Relaxed surfaces of Sb5Cr3O16 (Cc)

Miller indices refer to the conventional cell with roughly a = 42.2 Å, b = 4.7 Å, c = 5.5 Å, beta = 93.3°. A slab's termination, or an adsorbate's site, needn't be the most stable one. Unless it was free, the lattice is the bulk crystal's, which may come from another functional.

A (51-1) slab (24 Cr, 128 O and 40 Sb atoms, net moment 2 μB), relaxed in r2SCAN+U with the first 75 atoms held:
192
Lattice="7.2375 0 0 -1.147 22.6244 0 0 0 27.5884" pbc="T T F"
O 4.045 12.86 11.432
O 4.6 15.5 11.391
O 3.643 22.034 11.44
Sb 1.927 3.837 11.487
O 3.726 3.035 11.558
Sb 5.476 3.867 11.565
O 0.114 4.65 11.602
O 5.062 5.774 11.629
Cr 3.245 6.61 11.688
Cr 6.873 6.606 11.678
O 1.432 7.487 11.692
O 2.735 10.21 11.713
O 6.229 2.013 11.799
O 6.366 8.521 11.812
Sb 0.922 9.372 11.795
Sb 4.557 9.365 11.777
Cr 2.221 12.116 11.888
Cr 5.841 12.115 11.887
O 1.473 13.955 11.879
O 0.426 11.262 12.041
O 2.064 16.695 11.955
O 1.385 21.206 12.241
O -1.033 22.488 12.617
O -0.239 16.023 12.749
Sb -0.411 20.564 12.71
O 0.248 18.729 12.808
Sb 3.155 20.586 12.768
O 1.617 2.439 12.904
O 2.567 5.151 12.901
O 3.884 7.988 12.991
O 5.095 10.75 13.114
O 6.004 13.572 13.279
Sb 1.554 15.367 13.302
Sb 5.189 15.36 13.284
O 4.511 17.198 13.26
O 5.004 20 13.289
O 5.571 3.796 13.533
O 6.84 6.564 13.678
Sb 0 1.558 13.761
O 0.972 9.283 13.789
O 3.367 14.695 13.799
O 2.379 11.976 13.895
Sb 3.435 1.637 13.965
O 2.711 19.225 14.095
O 3.266 21.952 14.176
O 0.183 20.516 14.627
O 1.614 16.781 14.716
Cr 0.891 18.624 14.693
Cr 4.518 18.621 14.684
O 1.804 0.692 14.765
Sb 6.178 5.119 14.812
O 1.058 14.141 14.756
O 0.74 4.316 14.883
Sb 2.49 5.149 14.89
O 4.365 5.932 14.927
O 2.075 7.056 14.953
Cr 0.259 7.891 15.013
Cr 3.886 7.888 15.003
O 5.683 8.768 15.016
O -0.252 11.492 15.038
O 3.242 3.295 15.124
O 3.38 9.803 15.137
Sb 1.57 10.647 15.101
Sb 5.173 10.654 15.119
Cr 2.855 13.397 15.211
Cr 6.472 13.397 15.213
O 5.724 15.236 15.204
O 6.315 17.977 15.279
O 4.677 12.543 15.365
O 5.636 22.488 15.565
O 4.365 1.145 15.942
Sb 3.84 21.846 16.034
O 4.012 17.305 16.074
O 4.499 20.011 16.132
Sb 0.169 21.868 16.093
O 6.848 6.741 7.126
O 1.008 9.527 7.241
Sb 1.156 21.099 7.295
O 2.035 19.352 7.528
O 6.981 2.013 7.583
O 1.473 16.528 7.579
Sb 5.013 2.431 8.046
O 3.052 3.607 8.043
O 6.239 17.732 8.07
O -0.511 20.604 8.085
O 0.8 4.589 8.223
O 4.377 6.28 8.235
O 0.163 14.317 8.161
Cr -0.109 16.163 8.191
O 2.315 0.957 8.3
Sb 1.361 2.648 8.306
O 2.119 7.308 8.315
Sb 0.232 8.134 8.275
O 5.625 9.007 8.286
O -0.404 11.408 8.317
Cr 3.167 16.126 8.275
Cr 6.278 5.506 8.417
Cr 2.565 5.411 8.454
Sb 3.875 8.179 8.53
O 3.379 10.061 8.468
Cr 1.408 10.803 8.591
O 4.398 12.568 8.648
O 4.964 15.398 8.576
Cr 5.236 11.033 8.706
O 4.379 19.923 8.918
O 2.008 21.265 9.195
O 5.574 3.843 9.443
O 2.711 14.703 9.405
Sb 6.133 19.229 9.353
Sb 2.612 19.301 9.382
O 4.776 1.087 9.467
O 3.271 17.461 9.526
O 6.869 6.79 9.665
O 0.855 9.411 9.778
O 1.715 12.275 9.917
Sb 0.877 14.06 9.938
Sb 4.545 14.06 9.938
O 0.281 15.966 10.017
O 0.792 18.766 10.017
O 1.257 2.574 10.205
Sb 3.068 0.327 10.282
O 2.582 5.305 10.335
O 3.93 8.021 10.448
O 6.339 13.412 10.53
O 5.328 10.683 10.555
Sb 6.516 0.205 10.701
O 5.707 17.978 10.824
O -1.015 20.676 10.841
O 3.176 19.239 11.311
Cr 0.275 17.389 11.391
Cr 3.903 17.354 11.409
O 5.826 3.766 16.227
O 6.793 6.468 16.231
O 0.891 9.314 16.319
O 2.091 12.063 16.409
O 2.959 14.846 16.607
Sb 5.824 16.631 16.591
Sb 2.186 16.702 16.636
O 1.516 18.514 16.595
O 2.017 21.27 16.584
O 2.599 5.15 16.874
O 3.919 7.879 16.957
O 5.205 10.592 17.105
O 0.391 15.979 17.13
Sb 4.33 2.848 17.193
O -0.548 13.21 17.198
O 1.431 0.62 17.447
Sb 0.537 2.81 17.398
O -0.3 20.498 17.399
O 5.822 18.047 17.944
O 5.295 15.39 18.034
O 4.466 21.77 17.976
O 1.365 7.384 18.072
Cr 5.138 19.9 18.051
Cr 1.526 19.986 18.08
O 6.056 1.957 18.208
Sb 6.718 6.446 18.234
Sb 3.213 6.48 18.171
O 4.976 5.659 18.291
O 6.371 8.428 18.283
O 2.69 10.075 18.337
Sb 2.166 11.956 18.329
O 0.236 4.588 18.403
Cr 4.557 9.179 18.381
O 3.959 12.779 18.369
Cr 3.516 14.671 18.39
O 0.437 11.04 18.539
Sb 5.826 11.945 18.507
O 2.828 16.509 18.537
Cr 0.913 9.13 18.552
Cr -0.166 14.625 18.605
O 3.367 19.269 18.646
O 1.742 13.782 18.87
O 3.797 1.323 19.191
O 1.46 2.528 19.162
Sb 2.04 0.553 19.297
O 3.854 7.995 19.421
O 1.629 21.407 19.351
O 0.989 18.687 19.454
Sb 5.649 0.411 19.593
O 5.126 10.513 19.579
O 2.664 5.424 19.695
O 6.298 13.326 19.738
Sb -0.712 17.809 19.748
O 5.79 19.799 19.659
O 0.097 16.105 19.89
O -0.111 6.337 20.13
O 1.013 9.009 20.086
Sb 2.954 17.911 20.063
O 0.406 0.257 20.209
Sb 0.997 4.667 20.316
O 4.882 17.493 20.655

A (31-1) slab (18 Cr, 96 O and 30 Sb atoms, net moment 0.5 μB), relaxed in r2SCAN+U with the first 85 atoms held:
144
Lattice="7.2375 0 0 1.8394 21.6002 0 0 0 28.9176" pbc="T T F"
O 5.365 19.238 11.414
O 2.694 6.277 11.772
O 1.483 13.097 11.782
O 7.726 10.593 11.928
O 2.462 1.201 12.088
Sb 0.663 2.005 12.142
O 3.107 18.296 12.078
O 4.964 0.155 12.169
Sb 4.212 2.023 12.223
Sb 3.275 12.364 12.228
Sb 6.911 12.36 12.208
O 4.101 8.922 12.292
O 1.97 15.761 12.256
O 6.087 2.79 12.381
Sb 8.548 17.59 12.442
O 6.232 14.179 12.468
Sb 4.877 17.603 12.503
O 3.797 3.897 12.58
O 5.089 11.623 12.615
O 7.926 19.505 12.647
Cr 1.981 4.714 12.767
Cr 5.608 4.711 12.757
O 7.405 5.579 12.906
O 6.726 16.944 12.927
O 5.102 6.583 13.184
O 0.352 0.406 13.327
Sb 3.292 7.423 13.279
Sb 6.895 7.427 13.298
O 1.47 8.267 13.346
O 2.78 10.929 13.476
O 4.432 16.054 13.604
O 1.302 3.085 13.741
O 6.399 9.256 13.831
Cr 0.957 10.123 13.812
Cr 4.577 10.123 13.811
O 3.335 13.543 13.842
Sb 7.812 21.003 14.038
O 7.446 11.941 14.086
Cr 2.613 15.368 14.103
Cr 6.24 15.366 14.093
O 4.988 18.735 14.105
O 4.307 1.649 14.157
O 2.619 5.874 14.267
O 1.904 17.247 14.33
Sb 4.009 21.05 14.252
O 8.037 14.638 14.583
O 5.575 4.362 14.726
O 3.831 8.585 14.813
O 2.378 19.993 14.896
O 6.945 7.031 15.255
O 5.734 13.852 15.264
O 4.739 11.348 15.411
O 6.713 1.956 15.571
Sb 4.914 2.76 15.624
O 7.358 19.051 15.56
O 1.978 0.91 15.651
Sb 1.225 2.777 15.706
Sb 3.924 13.114 15.691
Sb 7.526 13.118 15.71
O 6.221 16.516 15.739
O 1.114 9.677 15.774
O 3.101 3.545 15.863
Sb 5.562 18.344 15.924
O 3.246 14.934 15.95
Sb 1.891 18.357 15.985
O 0.811 4.652 16.062
O 2.103 12.377 16.097
O 4.94 20.26 16.129
Cr 2.622 5.466 16.239
Cr 6.232 5.468 16.249
O 4.419 6.334 16.388
O 3.739 17.698 16.409
O 2.115 7.337 16.666
O 4.604 1.16 16.809
Sb 3.908 8.181 16.78
Sb 7.543 8.177 16.761
O 5.721 9.022 16.828
O 7.031 11.683 16.958
O 1.446 16.808 17.087
O 5.553 3.84 17.223
O 3.412 10.01 17.314
Cr 1.59 10.877 17.293
Cr 5.208 10.878 17.295
O 7.586 14.298 17.324
Sb 2.986 0.158 17.52
O 3.769 16.95 7.144
Sb 3.056 18.911 7.232
O 8.554 18.124 7.733
O 6.241 17.153 8.35
O 2.559 20.7 8.318
Sb 4.422 16.727 8.916
O 4.912 14.784 8.998
Sb 7.973 16.89 9.046
O 3.879 18.629 9.085
O 2.507 16.011 9.433
O 5.139 21.401 9.809
O 7.491 15.188 10.03
Sb 3.294 20.834 10.055
O 6.376 12.805 10.382
Cr 5.716 14.475 10.509
O 0.324 0.879 10.572
O 7.97 17.95 10.62
Sb 6.699 20.362 10.6
Cr 1.997 14.666 10.719
O 4.973 16.44 10.851
O 3.768 13.748 10.986
O 1.266 3.653 11.347
Cr 3.254 16.06 17.452
O 4.44 12.698 17.568
Cr 6.83 16.227 17.621
O 1.402 2.366 17.712
O 6.872 6.631 17.754
O 6.097 18.001 17.765
O 2.747 5.179 18.137
O 5.01 15.46 18.137
O 0.832 9.342 18.292
O 4.035 7.792 18.745
O 1.742 12.152 18.813
O 2.783 14.738 18.831
Sb 2.057 3.672 19.074
Sb 4.533 13.837 19.125
O 3.592 2.516 19.215
Sb 5.507 3.304 19.184
O 5.363 10.374 19.209
Sb 8.13 13.999 19.247
O 7.476 4.345 19.346
O 7.453 15.767 19.401
Cr 6.911 6.154 19.594
O 5.171 5.248 19.667
O 6.302 13.18 19.659
Cr 3.359 6.162 19.811
O 1.463 7.051 19.94
Sb 0.952 8.908 20.177
O 6.437 8.005 20.3
Sb 4.563 8.857 20.376
O 2.709 9.769 20.405
O 4.038 12.509 20.477
Cr 5.821 11.474 20.647
Cr 2.178 11.717 20.58
O 2.614 4.644 20.663
O 7.673 10.699 20.843
O 1.451 13.39 20.986
O 3.909 7.308 21.252
O 5.101 10.136 21.713

A (110) slab (18 Cr, 96 O and 30 Sb atoms, net moment 1.2 μB), relaxed in r2SCAN+U with the first 69 atoms held:
144
Lattice="5.5468 0 0 -1.1983 21.2377 0 0 0 29.3669" pbc="T T F"
Sb 1.362 12.322 11.394
O 1.256 5.491 11.542
O 0.958 0.306 11.619
Cr -0.333 14.848 11.652
O 2.311 2.836 11.761
O 2.897 8.002 11.89
O 4.03 5.435 12.047
Sb 3.476 17.351 11.975
Sb 1.604 20.351 12.121
O 1.571 10.554 12.225
O 0.123 7.961 12.254
O -0.191 13.026 12.413
O 4.344 10.525 12.482
Sb 0.67 2.018 12.639
O 3.615 15.52 12.638
O 2.582 12.979 12.836
Cr 2.441 4.525 12.854
O 1.946 18.012 12.984
Sb 4.136 7.047 13.151
O 0.842 15.462 13.16
O 4.679 1.151 13.439
Cr 0.275 9.559 13.416
O -0.827 17.97 13.364
O 0.831 3.673 13.664
Sb 4.135 12.071 13.679
O 1.906 1.104 13.873
O 2.576 6.149 13.988
Cr 2.44 14.592 13.976
O 3.605 3.613 14.202
Sb 0.702 17.105 14.205
O 4.34 8.6 14.343
O -0.198 6.101 14.425
O 1.566 8.57 14.611
O 0.121 11.16 14.579
Sb 4.377 20.065 14.716
Sb 3.443 1.776 14.842
O 4.026 13.682 14.787
O 2.894 11.121 14.937
O 2.295 16.269 15.096
Cr 5.214 4.269 15.178
O 1.253 13.628 15.283
O 0.614 18.828 15.263
Sb 1.363 6.795 15.437
O -0.478 16.219 15.545
O 2.534 21.12 15.465
Cr 3.048 9.305 15.724
O 5.084 2.383 15.877
O 3.388 18.754 15.938
Sb 1.362 11.813 16.015
O 1.256 4.982 16.164
O -0.24 21.035 16.24
Cr -0.333 14.339 16.273
O 2.311 2.328 16.382
O 2.897 7.493 16.511
Sb 3.476 16.842 16.596
O 4.03 4.926 16.668
Sb 1.604 19.842 16.742
O 1.571 10.045 16.846
O 0.123 7.453 16.875
O -0.191 12.517 17.035
O 4.344 10.017 17.103
Sb 0.67 1.51 17.26
O 3.615 15.011 17.259
Cr 2.441 4.016 17.475
O 2.582 12.471 17.457
O 1.946 17.503 17.606
Sb 4.136 6.538 17.772
O 0.842 14.954 17.781
O -0.827 17.461 17.985
O 2.438 4.045 7.079
O 3.975 5.981 7.487
O -0.048 8.609 7.639
O 4.516 11.243 7.833
Sb 0.664 2.644 7.941
O 2.646 13.612 8.194
Cr 2.611 4.985 8.39
Sb 4.233 7.531 8.544
O 1.027 16.024 8.467
O 4.646 1.786 8.742
O -0.696 18.536 8.69
Cr 0.079 10.065 8.878
Sb 4.042 12.619 9.049
O 1.897 1.687 9.126
O 0.877 4.299 9.06
O 2.459 6.75 9.25
Cr 2.383 15.048 9.404
O 3.612 4.135 9.608
Sb 0.623 17.527 9.567
O 4.202 9.149 9.731
O -0.249 6.623 9.895
Sb -1.025 20.371 9.948
O 1.478 9.102 10.02
O 0.14 11.745 9.956
O 4.106 14.26 10.134
Sb 3.431 2.175 10.205
O 2.877 11.626 10.306
O 2.352 16.851 10.402
Cr 5.244 4.764 10.597
O 0.743 19.333 10.578
O 1.283 14.163 10.695
O 3.696 0.349 10.817
Sb 1.356 7.318 10.829
O -0.465 16.691 10.943
Cr 3.002 9.823 11.134
O 5.067 2.892 11.245
O 3.478 19.226 11.278
O 4.689 0.623 18.027
Cr 0.219 9.051 18.029
O 0.788 3.195 18.251
Sb 4.112 11.559 18.298
O 2.552 5.631 18.585
Cr 2.439 14.096 18.57
O 1.883 0.684 18.684
O 3.536 3.11 18.818
Sb 0.69 16.613 18.835
O 4.231 8.109 18.939
O -0.265 5.633 19.093
O 1.398 8.057 19.24
O 0.086 10.646 19.205
O 4.048 13.207 19.371
Sb 3.585 1.215 19.493
O 2.894 10.669 19.568
Cr 5.216 3.707 19.727
O 2.308 15.73 19.671
Sb -0.886 19.638 19.779
O 1.326 13.179 19.93
O 0.824 18.257 19.958
Sb 1.411 6.196 20.073
O -0.433 15.765 20.238
Cr 2.81 8.778 20.262
O 2.644 20.647 20.326
O 4.889 2.064 20.626
Sb 1.256 11.343 20.645
O 3.59 18.189 20.709
Cr -0.394 13.803 20.818
O 1.034 4.499 20.856
O 2.687 7.087 21.16
Sb 3.372 16.256 21.213
O -0.011 20.143 21.43
O 1.709 9.726 21.528
Sb 1.748 19.121 21.628
O -0.132 12.14 21.695
O 3.8 14.557 21.96
O 1.979 16.994 22.269

A (111) slab (18 Cr, 96 O and 30 Sb atoms, net moment 2 μB), relaxed in r2SCAN+U with the first 76 atoms held:
144
Lattice="7.2375 0 0 0.5748 21.2637 0 0 0 28.1967" pbc="T T F"
O 6.366 6.528 11.374
O 1.753 10.729 11.501
Cr 3.253 14.956 11.573
Cr 6.864 14.955 11.583
O 4.94 19.341 11.562
Sb 4.557 7.291 11.739
O 3.242 0.36 11.847
Sb 0.922 7.288 11.758
O 5.051 14.108 11.797
O 0.74 1.375 12.114
O 6.84 3.925 12.104
O 2.735 8.066 12.079
O 3.884 5.504 12.165
O 2.748 13.142 12.183
Sb 0.938 12.306 12.344
Sb 6.178 2.117 12.428
Sb 4.54 12.303 12.364
O 6.155 16.657 12.412
Sb 2.49 2.107 12.51
O 6.354 11.476 12.487
O 2.001 18.136 12.687
O 4.365 2.78 12.911
O 0.426 8.841 12.862
O 5.868 0.217 13.023
Cr 2.221 9.667 13.128
Cr 5.841 9.667 13.126
O 4.045 10.539 13.073
O 7.497 13.94 13.186
Sb 4.825 20.301 13.367
O 2.075 3.761 13.461
O 0.972 6.274 13.478
O 3.234 15.504 13.504
O 5.095 7.886 13.569
Sb 1.023 20.275 13.584
O 6.629 19.065 13.847
Cr 0.259 4.471 13.905
Cr 3.886 4.472 13.895
O 1.473 11.295 13.982
O 2.585 1.121 14.215
O 4.372 17.958 14.165
O 6.818 2.613 14.292
O 5.683 5.244 14.32
O 4.6 12.889 14.276
Sb 2.575 17.171 14.278
Sb 6.142 17.163 14.34
O 0.753 16.401 14.525
O 2.379 8.603 14.835
O 3.38 6.1 14.912
O 5.697 15.339 14.873
O 6.004 10.301 15.039
Cr 3.877 14.527 15.12
Cr 7.504 14.528 15.11
O 1.954 18.913 15.099
Sb 1.57 6.863 15.276
Sb 5.173 6.861 15.295
O 2.064 13.68 15.334
O 0.831 21.196 15.385
O 3.853 3.497 15.641
O 6.986 7.639 15.616
O 4.991 0.947 15.651
O 0.897 5.077 15.703
O 6.999 12.715 15.721
Sb 1.554 11.876 15.901
Sb 5.189 11.878 15.882
O 3.169 16.229 15.95
Sb 3.192 1.689 15.965
Sb 6.741 1.679 16.048
O 3.367 11.049 16.025
O 6.252 17.709 16.224
O 1.379 2.353 16.448
O 4.677 8.414 16.399
O 1.058 10.111 16.611
O 3.456 21.054 16.561
Cr 2.855 9.24 16.663
Cr 6.472 9.24 16.665
O 4.511 13.512 16.723
O 1.36 2.39 6.964
O 6.379 1.132 8.052
O 3.844 2.06 8.284
O 2.616 4.564 8.589
Sb 2.031 2.779 8.768
Sb 5.517 2.63 8.933
O 5.04 18.604 9.146
O 7.328 3.469 9.21
O 1.59 0.913 9.334
Sb 7.146 0.022 9.497
O 5.091 4.248 9.918
Sb 4.201 20.299 9.902
O 3.958 6.754 9.985
O 6.211 15.838 9.989
O 2.48 19.317 10.051
Cr 3.262 5.052 10.317
Cr 6.858 4.885 10.468
O 7.419 18.371 10.544
O 5.813 1.513 10.562
Sb 5.635 17.517 10.61
O 2.578 3.076 10.742
O 1.382 5.756 10.662
O 7.565 13.352 10.82
O 3.718 16.753 10.848
Sb 1.913 17.633 10.845
O 1.495 15.755 11.198
O 5.401 8.998 11.407
Sb 1.998 19.827 16.928
O 5.267 5.824 17.011
O 7.532 15.048 17.031
O 2.088 7.452 17.108
O 6.389 3.204 17.195
Sb 5.542 19.381 17.214
Cr 0.935 4.076 17.319
O 3.697 18.634 17.34
Cr 4.485 3.932 17.501
O 5.703 10.851 17.522
O 1.366 17.561 17.62
O 3.746 2.223 17.773
O 1.64 12.39 17.831
O 2.676 4.762 17.912
Sb 3.112 16.664 17.93
Sb 6.896 16.61 18.024
O 5.039 15.823 18.107
O 6.626 8.096 18.308
O 3.009 9.878 18.538
Cr 4.534 14.029 18.534
O 2.784 14.773 18.505
O 0.447 5.519 18.564
Cr 0.92 14.059 18.744
O 6.137 18.289 18.715
Sb 2.187 6.453 18.757
Sb 5.786 6.292 18.9
O 6.308 13.233 18.971
O 5.093 4.558 19.229
O 3.954 7.148 19.232
Sb 5.823 11.393 19.376
O 4.067 12.302 19.411
O 7.552 15.703 19.549
Sb 2.186 11.471 19.554
O 0.344 10.562 19.652
O 1.688 7.872 20.004
Cr 7.064 8.657 20.038
Cr 3.461 8.913 20.079
O 5.312 9.686 20.214
O 1.483 13.064 20.29
O 6.339 7.033 20.587
O 2.728 10.336 21.013

A (511) slab (24 Cr, 128 O and 40 Sb atoms, net moment 2 μB), relaxed in r2SCAN+U with the first 75 atoms held:
192
Lattice="7.2375 0 0 -0.6898 23.2227 0 0 0 27.154" pbc="T T F"
O 0.426 6.178 11.36
O 4.301 21.032 11.612
O 5.683 2.307 11.653
O 5.095 5.053 11.744
O 6.354 8.802 11.807
Cr 2.221 6.884 11.865
Cr 5.841 6.885 11.864
Sb 0.938 9.636 11.923
Sb 4.54 9.627 11.941
O 2.748 10.481 12.025
O 5.051 11.519 11.951
Cr 3.253 12.395 11.996
Cr 6.864 12.391 12.005
O 1.446 13.239 12.017
O 3.739 14.357 12.009
Sb 5.562 15.165 12.008
O 4.045 7.73 12.079
Sb 1.891 15.139 12.065
O 0.121 15.949 12.14
Sb 0.574 18.424 12.094
O 2.192 19.653 12.126
Sb 2.502 21.643 12.137
O 2.378 17.1 12.174
Sb 6.051 21.608 12.213
Sb 4.009 18.333 12.293
O 3.853 0.241 12.38
O 3.38 2.943 12.478
O 0.689 22.128 12.8
O 0.897 1.727 12.92
Sb 1.57 3.558 13.058
Sb 5.173 3.55 13.075
O 2.379 5.35 13.167
O 1.473 8.174 13.175
O 0.259 10.936 13.222
O 6.155 13.759 13.313
O 4.94 16.575 13.321
O 6.146 20.15 13.536
O 6.986 4.194 13.618
O 5.637 22.894 13.623
O 6.004 6.905 13.879
O 4.6 9.603 13.94
O 3.234 12.329 14.002
O 2.001 15.085 14.026
O 3.141 21.548 14.065
Cr 0.9 0.217 14.253
Cr 4.51 0.213 14.262
O 3.817 18.662 14.288
O 5.223 2.06 14.404
O 4.677 4.694 14.599
O 2.697 0.822 14.892
O 1.315 19.547 14.851
O 2.109 3.568 14.983
O 3.367 7.317 15.046
Cr 2.855 5.4 15.103
Cr 6.472 5.399 15.104
Sb 1.554 8.142 15.18
Sb 5.189 8.151 15.162
O 2.064 10.034 15.19
Cr 0.267 10.91 15.235
Cr 3.877 10.906 15.244
O 0.753 12.872 15.248
Sb 2.575 13.68 15.247
O 1.058 6.246 15.318
O -0.239 8.996 15.264
O 5.697 11.754 15.256
Sb 6.142 13.654 15.304
Sb 4.825 16.939 15.333
O 4.372 14.464 15.379
O 6.629 15.616 15.413
O 6.443 18.168 15.365
Sb -0.484 20.158 15.376
Sb 1.023 16.848 15.532
Sb 3.065 20.124 15.452
O 0.177 21.979 15.619
O 0.393 1.458 15.717
O 5.107 2.748 7.278
O 5.598 7.329 7.263
O 2.534 1.56 7.479
O 4.633 9.774 7.474
O 3.261 12.464 7.467
O 1.923 15.112 7.483
O 0.752 17.981 7.535
O 2.484 21.915 7.637
Cr 3.354 3.23 7.9
Cr 6.679 3.147 7.964
O 3.872 5.056 7.985
O -0.046 22.647 8.237
O 1.38 3.844 8.349
O 3.237 7.857 8.328
Cr 5.075 8.259 8.374
O 2.002 10.205 8.537
O 0.823 6.666 8.605
O -0.239 9.155 8.604
O 0.738 12.915 8.596
Sb 1.371 16.519 8.614
O 5.448 18.397 8.63
Sb 2.424 0.147 8.7
Sb 3.851 11.1 8.658
O 5.736 11.935 8.652
Cr 2.597 13.766 8.671
O 4.459 14.666 8.656
O 6.688 15.735 8.657
O 3.151 17.351 8.743
O 4.959 21.329 8.714
Cr 1.632 8.202 8.761
Sb 0.246 11.03 8.772
Sb -0.079 19.356 8.761
Sb 3.161 20.531 8.823
Cr 6.226 13.823 8.854
Sb 4.876 16.571 8.881
Sb 5.511 23.137 9.041
O 6.892 1.738 9.18
O 6.353 4.486 9.267
O 4.388 0.519 9.457
O 3.855 3.229 9.756
Sb 0.946 5.092 9.775
Sb 4.518 5.119 9.771
O 5.315 6.932 9.902
O 4.491 9.698 9.964
O 3.229 12.386 10.03
O 1.896 15.212 10.076
O 0.72 17.98 10.078
O 2.108 21.688 10.169
O 2.074 1.111 10.383
O 2.731 5.697 10.439
O 1.72 8.396 10.638
O 0.311 11.065 10.705
O 6.209 13.793 10.753
O 4.994 16.553 10.792
O 6.137 23.069 10.879
Cr 3.882 1.714 11
Cr 0.289 1.739 11.058
O -0.382 20.166 11.065
O 0.984 3.563 11.157
O 4.926 20.626 16.061
O 5.121 0.221 16.168
Sb 5.803 2.036 16.291
Sb 2.221 2.068 16.311
O 6.583 3.879 16.402
O 5.703 6.684 16.401
O 4.518 9.447 16.484
O 3.187 12.242 16.538
O 1.966 15.094 16.541
O 4.023 2.756 16.817
O 3.184 18.634 16.772
O 2.628 21.378 16.889
O 3.111 5.479 17.099
O 1.698 8.1 17.161
O 0.29 10.841 17.233
O 6.245 13.552 17.35
O 0.101 20.049 17.364
O 0.758 17.145 17.515
Cr 4.41 21.924 17.527
Cr 0.834 22 17.563
O 2.235 0.65 17.673
O 1.687 3.265 17.809
O 6.221 22.525 18.089
O 6.451 2.091 18.201
Cr -0.089 3.948 18.181
O 0.36 5.816 18.249
Sb 5.806 6.634 18.332
Cr 3.461 3.953 18.426
Cr 4.558 9.406 18.382
Sb 2.234 6.635 18.48
O 6.323 8.504 18.476
Sb 3.163 12.119 18.462
Cr 0.923 9.35 18.56
O 4.991 11.312 18.592
Sb 3.651 18.868 18.625
O 4.087 7.527 18.705
O 2.788 10.22 18.676
Sb -0.296 11.993 18.708
O 5.533 18.156 18.654
Sb 0.164 18.602 18.727
O 5.385 4.782 18.751
O 1.466 12.878 18.806
Sb 5.517 14.794 18.817
O 3.786 13.891 18.929
Sb 1.681 15.869 18.933
O 4.4 20.564 18.922
O 3.302 16.973 19.043
O 3.964 23.186 19.039
O 1.86 19.353 19.303
O 1.276 22.136 19.385
Sb 6.493 0.546 19.502
O 3.844 2.5 19.45
Sb 2.87 0.697 19.623
O 2.667 5.148 19.614
O 1.5 7.922 19.676
O 0.171 10.56 19.845
O 6.348 13.427 19.913
O 0.461 17.124 19.979
